Relaxed structures: Cmce P(010) on Pnma MoO3(100)

6 cells of P(010) on 6 of MoO3(100), with [20-1] along [001]; the film is strained by +0.6% and −3.0% in the plane and +0.9% along its normal. The learned potential PET-MAD placed the film on the substrate, for up to three pairs of terminations. DFT then relaxed up to 6 Å on each side of the interface, with the rest of the substrate held and the rest of the film rigid, and the same atoms of each slab alone.

The strained slab of Cmce P(010) alone (P120), relaxed in r2SCAN+rVV10:
120
Lattice="0 7.8029 0 -11.0606 0 0 0 0 38.4" pbc="T T F"
P -9.761 0.451 7.404
P -4.232 0.451 7.403
P -6.366 0.893 7.411
P -0.835 0.894 7.412
P -6.075 3.051 7.404
P -0.544 3.052 7.404
P -8.209 3.494 7.412
P -2.678 3.494 7.412
P -7.918 5.653 7.404
P -2.388 5.652 7.404
P -10.052 6.096 7.412
P -4.522 6.096 7.412
P -6.993 0.452 9.531
P -1.463 0.452 9.53
P -9.132 0.892 9.522
P -3.602 0.891 9.521
P -8.837 3.053 9.531
P -3.307 3.053 9.53
P -10.976 3.493 9.522
P -5.446 3.493 9.522
P -10.68 5.655 9.531
P -5.15 5.654 9.531
P -7.289 6.094 9.522
P -1.759 6.094 9.522
P -10.623 1.787 12.758
P -5.093 1.787 12.758
P -7.226 2.229 12.769
P -1.695 2.229 12.769
P -6.936 4.388 12.758
P -1.406 4.388 12.758
P -9.069 4.83 12.769
P -3.539 4.83 12.769
P -8.78 6.989 12.758
P -3.249 6.989 12.758
P -10.912 7.431 12.769
P -5.382 7.431 12.769
P -7.858 1.788 14.89
P -2.328 1.788 14.89
P -9.99 2.23 14.877
P -4.46 2.23 14.877
P -9.701 4.389 14.89
P -4.171 4.389 14.89
P -6.303 4.831 14.877
P -0.773 4.831 14.877
P -6.014 6.99 14.89
P -0.484 6.99 14.89
P -8.147 7.432 14.877
P -2.616 7.432 14.877
P -9.701 0.486 18.133
P -4.171 0.486 18.133
P -6.304 0.928 18.144
P -0.773 0.928 18.144
P -6.014 3.087 18.133
P -0.484 3.087 18.133
P -8.147 3.529 18.144
P -2.617 3.529 18.144
P -7.858 5.689 18.133
P -2.328 5.689 18.133
P -9.991 6.13 18.144
P -4.46 6.13 18.144
P -6.936 0.487 20.265
P -1.406 0.487 20.265
P -9.069 0.93 20.252
P -3.538 0.93 20.252
P -8.78 3.088 20.265
P -3.249 3.088 20.265
P -10.912 3.531 20.252
P -5.382 3.531 20.252
P -10.623 5.689 20.265
P -5.093 5.689 20.265
P -7.225 6.132 20.252
P -1.695 6.132 20.252
P -10.623 1.787 23.508
P -5.093 1.787 23.508
P -7.226 2.229 23.519
P -1.695 2.229 23.519
P -6.936 4.388 23.508
P -1.406 4.388 23.508
P -9.069 4.83 23.519
P -3.539 4.83 23.519
P -8.78 6.989 23.508
P -3.249 6.989 23.508
P -10.912 7.431 23.519
P -5.382 7.431 23.519
P -7.858 1.788 25.639
P -2.328 1.788 25.639
P -9.99 2.23 25.627
P -4.46 2.23 25.627
P -9.701 4.389 25.639
P -4.171 4.389 25.639
P -6.303 4.831 25.627
P -0.773 4.831 25.627
P -6.014 6.99 25.639
P -0.484 6.99 25.639
P -8.147 7.432 25.627
P -2.616 7.432 25.627
P -9.709 0.491 28.874
P -4.179 0.491 28.874
P -6.31 0.935 28.884
P -0.779 0.935 28.884
P -6.022 3.092 28.874
P -0.492 3.092 28.874
P -8.153 3.536 28.884
P -2.623 3.536 28.884
P -7.866 5.693 28.874
P -2.336 5.693 28.874
P -9.996 6.137 28.884
P -4.466 6.137 28.884
P -6.947 0.488 30.984
P -1.416 0.488 30.984
P -9.071 0.937 30.974
P -3.54 0.937 30.974
P -8.79 3.089 30.984
P -3.26 3.089 30.984
P -10.914 3.538 30.974
P -5.384 3.538 30.974
P -10.634 5.69 30.984
P -5.103 5.69 30.984
P -7.227 6.139 30.974
P -1.697 6.139 30.974
